Relaxed structures: I4/mmm In(001) on Pm-3m BaSnO3(100)

8 cells of In(001) on 5 of BaSnO3(100), with [1-10] along [012]; the film is strained by −1.4% and −1.4% in the plane and +3.4% along its normal. The learned potential PET-MAD placed the film on the substrate, for up to three pairs of terminations. DFT then relaxed up to 6 Å on each side of the interface, with the rest of the substrate held and the rest of the film rigid, and the same atoms of each slab alone.

The interface (Ba25In40O75Sn25), relaxed in r2SCAN+rVV10:
165
Lattice="4.1233 8.2465 0 -8.2465 4.1233 0 0 0 44.8" pbc="T T F"
O -2.065 2.06 7.055
O -6.188 6.183 7.055
O -2.065 6.183 7.055
O 2.059 6.183 7.055
O -2.065 10.307 7.055
Ba -8.245 4.122 7.179
Ba -4.122 4.122 7.179
Ba 0.001 4.122 7.179
Ba -4.122 8.245 7.179
Ba 0.001 8.245 7.179
Sn -2.063 2.059 9.094
O 0 2.06 9.116
O -6.184 4.122 9.116
O -2.061 4.122 9.116
Sn -6.186 6.183 9.094
O -4.123 6.183 9.116
Sn -2.063 6.183 9.094
O 0 6.183 9.116
Sn 2.061 6.183 9.094
O -6.184 8.245 9.116
O -2.061 8.245 9.116
O 2.062 8.245 9.116
O -4.123 10.307 9.116
Sn -2.063 10.306 9.094
O 0 10.307 9.116
O -2.063 2.062 11.165
Ba -4.126 4.12 11.194
Ba -0.003 4.12 11.194
O -6.186 6.185 11.165
O -2.063 6.185 11.165
O 2.061 6.185 11.165
Ba -4.126 8.244 11.194
Ba -0.002 8.244 11.194
Ba 4.121 8.244 11.194
O -2.063 10.309 11.165
O -4.123 2.062 13.228
Sn -2.062 2.062 13.228
O 0 2.062 13.228
O -6.185 4.123 13.228
O -2.062 4.123 13.228
O 2.062 4.123 13.228
Sn -6.185 6.185 13.228
O -4.123 6.185 13.228
Sn -2.062 6.185 13.228
O 0 6.185 13.228
Sn 2.062 6.185 13.228
O -2.062 8.247 13.228
O 2.062 8.246 13.228
O -4.123 10.308 13.228
Sn -2.062 10.308 13.228
Ba 0 0 15.29
O -2.062 2.062 15.29
Ba -4.123 4.123 15.29
Ba 0 4.123 15.29
O -6.185 6.185 15.29
O -2.062 6.185 15.29
O 2.062 6.185 15.29
Ba -4.123 8.246 15.29
Ba 0 8.246 15.29
O -2.062 10.308 15.29
O -4.123 2.062 17.352
Sn -2.062 2.062 17.352
O 0 2.062 17.352
O -6.185 4.123 17.352
O -2.062 4.123 17.352
O 2.062 4.123 17.352
Sn -6.185 6.185 17.352
O -4.123 6.185 17.352
Sn -2.062 6.185 17.352
O 0 6.185 17.352
Sn 2.062 6.185 17.352
O -2.062 8.247 17.352
O 2.062 8.246 17.352
O -4.123 10.308 17.352
Sn -2.062 10.308 17.352
Ba 0 0 19.413
O -2.062 2.062 19.413
Ba -4.123 4.123 19.413
Ba 0 4.123 19.413
O -6.185 6.185 19.413
O -2.062 6.185 19.413
O 2.062 6.185 19.413
Ba -4.123 8.246 19.413
Ba 0 8.246 19.413
O -2.062 10.308 19.413
O -6.185 4.12 21.428
Sn -2.062 2.063 21.473
O -0.003 2.088 21.478
O -2.084 4.117 21.455
O 2.056 4.122 21.507
Sn -6.186 6.182 21.485
O -4.12 6.205 21.484
Sn -2.059 6.177 21.477
O -0.001 6.183 21.466
Sn 2.059 6.188 21.48
O -2.055 8.245 21.502
O 2.085 8.254 21.454
O -4.123 10.281 21.485
Sn -2.058 10.308 21.484
O 0.002 10.284 21.473
Ba -8.235 4.132 23.457
Ba -4.139 4.108 23.474
Ba -0.009 4.124 23.513
O -2.019 6.093 23.541
O 2.016 6.27 23.541
Ba -4.12 8.247 23.474
Ba 0.014 8.237 23.491
O -2.078 2.074 23.566
O -6.182 6.06 23.552
O -2.045 10.421 23.564
O -6.165 8.24 25.228
O -2.027 8.257 25.274
O -4.109 5.867 25.534
O -4.142 10.664 25.535
O 0.011 1.767 25.595
Sn -2.048 2.042 25.643
Sn 2.1 6.107 25.636
Sn -2.108 6.258 25.618
O -4.121 2.324 25.71
Sn -6.156 6.271 25.663
O 1.784 8.231 25.683
Sn -2.096 10.237 25.674
O -1.886 4.122 25.769
O -0.015 6.16 25.78
O -6.161 4.128 25.924
In -8.097 4.139 27.165
In -4.197 4.107 27.157
In 0.234 8.022 27.38
In -0.377 4.405 27.517
In 2.276 5.605 28.648
In -5.782 6.545 28.647
In -1.822 1.81 28.712
In -2.403 6.767 28.664
In -2.614 9.976 28.683
In -3.115 4.242 30.226
In -0.256 9.445 30.474
In -6.272 4.128 30.636
In 0.286 2.919 30.657
In -0.181 6.169 30.707
In 2.893 7.7 30.665
In -4.187 8.202 30.779
In -0.133 1.05 33.072
In -4.256 3.112 33.072
In -1.164 4.143 33.072
In 1.929 5.173 33.072
In -5.287 6.204 33.072
In -2.195 7.235 33.072
In 0.898 8.266 33.072
In -3.226 10.328 33.072
In -2.194 2.074 35.467
In 0.898 3.104 35.467
In -6.317 4.135 35.467
In -3.225 5.166 35.467
In -0.132 6.197 35.467
In 2.96 7.228 35.467
In -4.256 8.258 35.467
In -1.163 9.289 35.467
In -0.132 1.048 37.875
In -4.255 3.11 37.875
In -1.163 4.141 37.875
In 1.93 5.172 37.875
In -5.286 6.202 37.875
In -2.194 7.233 37.875
In 0.899 8.264 37.875
In -3.225 10.326 37.875

The strained slab of I4/mmm In(001) alone (In40), relaxed in r2SCAN+rVV10:
40
Lattice="4.1233 8.2465 0 -8.2465 4.1233 0 0 0 23.04" pbc="T T F"
In -0.22 1.02 6.717
In -4.344 3.082 6.717
In -1.251 4.112 6.717
In 1.841 5.143 6.717
In -5.374 6.174 6.717
In -2.282 7.205 6.717
In 0.81 8.236 6.717
In -3.313 10.297 6.717
In -2.282 2.047 9.126
In 0.81 3.078 9.126
In -6.405 4.109 9.126
In -3.313 5.14 9.126
In -0.22 6.171 9.126
In 2.872 7.202 9.126
In -4.344 8.232 9.126
In -1.251 9.263 9.126
In -0.22 1.02 11.519
In -4.343 3.081 11.519
In -1.251 4.112 11.519
In 1.841 5.143 11.519
In -5.374 6.174 11.519
In -2.282 7.204 11.519
In 0.811 8.235 11.519
In -3.313 10.297 11.519
In -2.281 2.043 13.914
In 0.811 3.074 13.914
In -6.404 4.105 13.914
In -3.312 5.135 13.914
In -0.219 6.166 13.914
In 2.873 7.197 13.914
In -4.343 8.228 13.914
In -1.25 9.259 13.914
In -0.219 1.018 16.323
In -4.342 3.079 16.323
In -1.25 4.11 16.323
In 1.843 5.141 16.323
In -5.373 6.172 16.323
In -2.281 7.203 16.323
In 0.812 8.233 16.323
In -3.312 10.295 16.323

The interface (Ba25In40O75Sn25), relaxed in r2SCAN+rVV10:
165
Lattice="4.1233 8.2465 0 -8.2465 4.1233 0 0 0 44.8" pbc="T T F"
Sn -2.063 2.06 6.797
O -0.001 2.059 6.779
O -6.182 4.122 6.778
O -2.059 4.122 6.778
Sn -6.187 6.184 6.797
O -4.124 6.182 6.779
Sn -2.063 6.184 6.797
O -0.001 6.182 6.779
Sn 2.06 6.184 6.797
O -6.182 8.245 6.778
O -2.059 8.245 6.778
O 2.064 8.245 6.778
O -4.124 10.306 6.779
Sn -2.063 10.307 6.797
O -0.001 10.306 6.779
O -2.062 2.061 8.823
Ba -4.125 4.12 8.77
Ba -0.002 4.12 8.77
O -6.185 6.184 8.823
O -2.062 6.184 8.823
O 2.062 6.184 8.823
Ba -4.125 8.243 8.77
Ba -0.002 8.243 8.77
Ba 4.122 8.243 8.77
O -2.062 10.307 8.823
O -4.123 2.061 10.879
Sn -2.061 2.06 10.885
O 0.001 2.061 10.879
O -6.183 4.122 10.88
O -2.059 4.122 10.88
Sn -6.184 6.183 10.885
O -4.123 6.184 10.879
Sn -2.061 6.183 10.885
O 0.001 6.184 10.879
Sn 2.062 6.183 10.885
O -6.183 8.245 10.88
O -2.059 8.245 10.88
O 2.064 8.245 10.88
O -4.122 10.308 10.879
Sn -2.061 10.306 10.885
Ba 0 0 12.94
O -2.062 2.062 12.94
Ba -4.123 4.123 12.94
Ba 0 4.123 12.94
O -6.185 6.185 12.94
O -2.062 6.185 12.94
O 2.062 6.185 12.94
Ba -4.123 8.246 12.94
Ba 0 8.246 12.94
O -2.062 10.308 12.94
O -4.123 2.062 15.001
Sn -2.062 2.062 15.001
O 0 2.062 15.001
O -6.185 4.123 15.001
O -2.062 4.123 15.001
O 2.062 4.123 15.001
Sn -6.185 6.185 15.001
O -4.123 6.185 15.001
Sn -2.062 6.185 15.001
O 0 6.185 15.001
Sn 2.062 6.185 15.001
O -2.062 8.247 15.001
O 2.062 8.246 15.001
O -4.123 10.308 15.001
Sn -2.062 10.308 15.001
Ba 0 0 17.063
O -2.062 2.062 17.063
Ba -4.123 4.123 17.063
Ba 0 4.123 17.063
O -6.185 6.185 17.063
O -2.062 6.185 17.063
O 2.062 6.185 17.063
Ba -4.123 8.246 17.063
Ba 0 8.246 17.063
O -2.062 10.308 17.063
O -4.123 2.062 19.125
Sn -2.062 2.062 19.125
O 0 2.062 19.125
O -6.185 4.123 19.125
O -2.062 4.123 19.125
O 2.062 4.123 19.125
Sn -6.185 6.185 19.125
O -4.123 6.185 19.125
Sn -2.062 6.185 19.125
O 0 6.185 19.125
Sn 2.062 6.185 19.125
O -2.062 8.247 19.125
O 2.062 8.246 19.125
O -4.123 10.308 19.125
Sn -2.062 10.308 19.125
O -2.066 2.082 21.194
Ba -8.243 4.126 21.158
Ba -4.125 4.122 21.155
Ba -0.009 4.122 21.155
O -6.188 6.162 21.19
O -2.082 6.185 21.191
O 2.058 6.192 21.177
Ba -4.122 8.242 21.153
Ba -0.004 8.255 21.159
O -2.04 10.309 21.194
O 2.054 4.113 23.197
O -0.02 6.194 23.213
Sn 2.056 6.191 23.214
O 2.062 8.265 23.221
O -4.114 10.31 23.207
Sn -2.058 2.069 23.264
O -0.004 2.063 23.27
O -6.19 4.121 23.279
O -2.066 4.127 23.273
Sn -6.197 6.181 23.255
O -4.129 6.183 23.265
Sn -2.072 6.193 23.259
O -2.066 8.246 23.27
Sn -2.06 10.3 23.265
O 0 10.305 23.286
Ba -4.142 4.119 25.173
Ba 0.053 4.198 25.19
O 2.052 6.188 25.219
Ba 0.063 8.185 25.227
Ba 4.057 8.179 25.212
Ba -4.201 8.303 25.17
O -2.06 2.04 25.347
O -6.177 6.229 25.328
O -2.037 6.18 25.34
O -2.102 10.308 25.345
In -6.379 6.099 27.631
In -2.329 6.309 27.626
In -1.941 2.232 27.65
In -2.058 10.118 27.682
In -4.196 4.133 28.737
In -4.748 8.804 28.774
In 0.199 4.338 28.896
In 3.131 7.865 28.882
In -0.11 7.79 29.006
In -6.702 3.41 30.614
In -5.291 6.425 30.724
In -3.61 1.885 30.791
In -0.355 1.997 30.899
In -2.02 5.157 30.854
In -2.573 8.428 30.925
In 1.67 6.157 31.064
In -2.535 3.181 33.268
In 0.557 4.212 33.268
In -6.659 5.243 33.268
In -3.566 6.274 33.268
In -0.474 7.304 33.268
In 2.619 8.335 33.268
In -4.597 9.366 33.268
In -1.505 10.397 33.268
In -0.473 2.143 35.663
In -4.596 4.205 35.663
In -1.504 5.235 35.663
In 1.589 6.266 35.663
In -5.627 7.297 35.663
In -2.535 8.328 35.663
In 0.558 9.359 35.663
In -3.566 11.42 35.663
In -2.534 3.179 38.072
In 0.558 4.21 38.072
In -6.658 5.241 38.072
In -3.565 6.272 38.072
In -0.473 7.303 38.072
In 2.62 8.333 38.072
In -4.596 9.364 38.072
In -1.504 10.395 38.072
